Relaxed structures: Fe(110) on MoN-ended MoN(11−20) (δ-MoN structure)

The metal film is strained to fit the substrate, and the learned potential PET-MAD placed it. DFT then relaxed the substrate's upper half and the film's two nearest planes, with the rest of the film rigid.

The strained film alone (72 Fe atoms), relaxed in r2SCAN+rVV10:
72
Lattice="-9.9133 0 0 0 -11.2597 0 0 0 26.4536" pbc="T T F"
Fe -9.328 -11.198 16.194
Fe -4.371 -11.198 16.194
Fe -6.574 -9.947 16.194
Fe -1.618 -9.947 16.194
Fe -8.777 -8.696 16.194
Fe -3.821 -8.696 16.194
Fe -6.024 -7.445 16.194
Fe -1.067 -7.445 16.194
Fe -8.226 -6.194 16.194
Fe -3.27 -6.194 16.194
Fe -5.473 -4.943 16.194
Fe -0.516 -4.943 16.194
Fe -7.676 -3.692 16.194
Fe -2.719 -3.692 16.194
Fe -9.879 -2.441 16.194
Fe -4.922 -2.441 16.194
Fe -7.125 -1.19 16.194
Fe -2.168 -1.19 16.194
Fe -7.952 -10.574 18.083
Fe -2.995 -10.574 18.083
Fe -5.198 -9.323 18.083
Fe -0.242 -9.323 18.083
Fe -7.401 -8.072 18.083
Fe -2.445 -8.072 18.083
Fe -9.604 -6.821 18.083
Fe -4.647 -6.821 18.083
Fe -6.85 -5.57 18.083
Fe -1.894 -5.57 18.083
Fe -9.053 -4.319 18.083
Fe -4.097 -4.319 18.083
Fe -6.3 -3.068 18.083
Fe -1.343 -3.068 18.083
Fe -8.503 -1.817 18.083
Fe -3.546 -1.817 18.083
Fe -5.749 -0.566 18.083
Fe -0.792 -0.566 18.083
Fe -9.343 -11.17 20.048
Fe -4.387 -11.17 20.048
Fe -6.59 -9.919 20.048
Fe -1.633 -9.919 20.048
Fe -8.793 -8.668 20.048
Fe -3.836 -8.668 20.048
Fe -6.039 -7.417 20.048
Fe -1.082 -7.417 20.048
Fe -8.242 -6.165 20.048
Fe -3.285 -6.165 20.048
Fe -5.488 -4.914 20.048
Fe -0.532 -4.914 20.048
Fe -7.691 -3.663 20.048
Fe -2.735 -3.663 20.048
Fe -9.894 -2.412 20.048
Fe -4.938 -2.412 20.048
Fe -7.14 -1.161 20.048
Fe -2.184 -1.161 20.048
Fe -7.967 -10.544 22.067
Fe -3.01 -10.544 22.067
Fe -5.213 -9.293 22.067
Fe -0.256 -9.293 22.067
Fe -7.416 -8.042 22.067
Fe -2.459 -8.042 22.067
Fe -9.619 -6.791 22.067
Fe -4.662 -6.791 22.067
Fe -6.865 -5.54 22.067
Fe -1.908 -5.54 22.067
Fe -9.068 -4.289 22.067
Fe -4.111 -4.289 22.067
Fe -6.314 -3.038 22.067
Fe -1.358 -3.038 22.067
Fe -8.517 -1.787 22.067
Fe -3.561 -1.787 22.067
Fe -5.764 -0.536 22.067
Fe -0.807 -0.536 22.067

The substrate's slab alone (48 Mo and 48 N atoms), relaxed in r2SCAN+rVV10:
96
Lattice="-9.9133 0 0 0 -11.2597 0 0 0 26.4536" pbc="T T F"
N -7.59 -9.783 5.5
N -2.324 -6.967 5.5
N -7.59 -4.153 5.5
N -2.324 -1.337 5.5
Mo -7.416 -11.231 6.699
Mo -2.439 -11.222 6.731
N -3.948 -9.908 6.703
Mo -7.475 -8.409 6.731
Mo -2.496 -8.415 6.699
N -5.965 -7.094 6.704
Mo -7.416 -5.601 6.699
Mo -2.439 -5.592 6.731
N -3.948 -4.278 6.703
Mo -7.475 -2.779 6.731
Mo -2.496 -2.785 6.699
N -5.965 -1.464 6.704
N -0.991 -9.83 6.777
N -8.922 -7.015 6.776
N -0.991 -4.2 6.777
N -8.922 -1.385 6.776
Mo -4.79 -8.525 7.994
Mo -0.04 -8.443 8.04
Mo -5.123 -5.711 7.994
Mo -9.874 -5.629 8.04
Mo -4.79 -2.896 7.994
Mo -0.04 -2.813 8.04
Mo -5.123 -0.081 7.994
Mo -9.874 0.001 8.04
N -6.64 -9.75 8.051
N -3.273 -6.935 8.051
N -6.64 -4.12 8.051
N -3.273 -1.305 8.051
Mo -2.546 -8.454 9.38
Mo -7.367 -5.639 9.38
Mo -2.546 -2.824 9.38
Mo -7.367 -0.009 9.38
N -9.088 -9.899 9.497
N -4.131 -9.899 9.498
N -5.782 -7.084 9.498
N -0.826 -7.084 9.497
N -9.088 -4.269 9.497
N -4.131 -4.269 9.498
N -5.782 -1.454 9.498
N -0.826 -1.454 9.497
Mo -7.503 -8.454 9.615
Mo -2.41 -5.639 9.615
Mo -7.503 -2.824 9.615
Mo -2.41 -0.009 9.615
Mo -4.991 -11.239 10.923
Mo -0.095 -11.222 10.878
N -6.614 -9.884 10.908
N -1.66 -9.72 10.908
Mo -9.818 -8.407 10.878
Mo -4.922 -8.423 10.923
N -3.299 -7.07 10.908
N -8.253 -6.904 10.907
Mo -4.992 -5.609 10.923
Mo -0.095 -5.592 10.878
N -6.614 -4.255 10.908
N -1.66 -4.09 10.908
Mo -9.818 -2.777 10.877
Mo -4.923 -2.794 10.924
N -3.3 -1.44 10.908
N -8.253 -1.275 10.908
Mo -2.437 -11.246 12.339
N -9.065 -9.933 12.335
N -4.077 -9.894 12.327
Mo -7.476 -8.43 12.337
N -5.836 -7.079 12.327
N -0.849 -7.118 12.336
Mo -2.437 -5.615 12.338
N -9.065 -4.301 12.336
N -4.077 -4.264 12.326
Mo -7.475 -2.8 12.338
N -0.848 -1.487 12.335
N -5.836 -1.448 12.327
Mo -2.516 -8.446 12.532
Mo -7.397 -5.63 12.533
Mo -2.516 -2.816 12.531
Mo -7.395 0.001 12.532
Mo -5.088 -11.191 13.54
Mo -0.163 -11.164 13.529
Mo -4.822 -8.378 13.542
Mo -9.751 -8.349 13.53
Mo -5.089 -5.564 13.541
Mo -0.161 -5.534 13.53
Mo -9.754 -2.72 13.532
Mo -4.822 -2.749 13.541
N -6.493 -9.769 13.673
N -1.538 -9.769 13.709
N -8.374 -6.952 13.709
N -3.422 -6.954 13.675
N -6.493 -4.141 13.671
N -1.541 -4.138 13.709
N -8.374 -1.325 13.709
N -3.418 -1.32 13.675
